Relaxed structures: P63/mmc La(0001) on Im-3m Fe(110)

6 cells of La(0001) on 13 of Fe(110), with [1-210] along [1-1-5]; the film is strained by +4.8% and −2.1% in the plane and −1.6% along its normal. The learned potential PET-MAD placed the film on the substrate, for up to three pairs of terminations. DFT then relaxed up to 6 Å on each side of the interface, with the rest of the substrate held and the rest of the film rigid, and the same atoms of each slab alone.

The strained slab of P63/mmc La(0001) alone (La24), relaxed in r2SCAN+rVV10:
24
Lattice="-5.7691 -4.6621 0 7.4174 -6.9932 0 0 0 21.6" pbc="T T F"
La 1.943 -9.871 6.445
La -1.489 -8.322 6.423
La 4.826 -7.54 6.422
La 1.403 -5.997 6.433
La -2.033 -4.432 6.43
La 0.854 -2.115 6.44
La -0.63 -6.482 9.243
La 5.69 -5.699 9.242
La -4.056 -4.928 9.249
La -1.174 -2.592 9.237
La 2.807 -8.039 9.255
La 2.259 -4.158 9.251
La 2.386 -9.979 12.345
La -1.048 -8.425 12.345
La 5.27 -7.648 12.345
La 1.836 -6.094 12.345
La -1.598 -4.54 12.345
La 1.287 -2.209 12.345
La 1.049 -8.193 15.087
La -2.385 -6.639 15.087
La 3.934 -5.862 15.087
La 0.5 -4.308 15.087
La -2.934 -2.754 15.087
La -0.05 -0.423 15.087
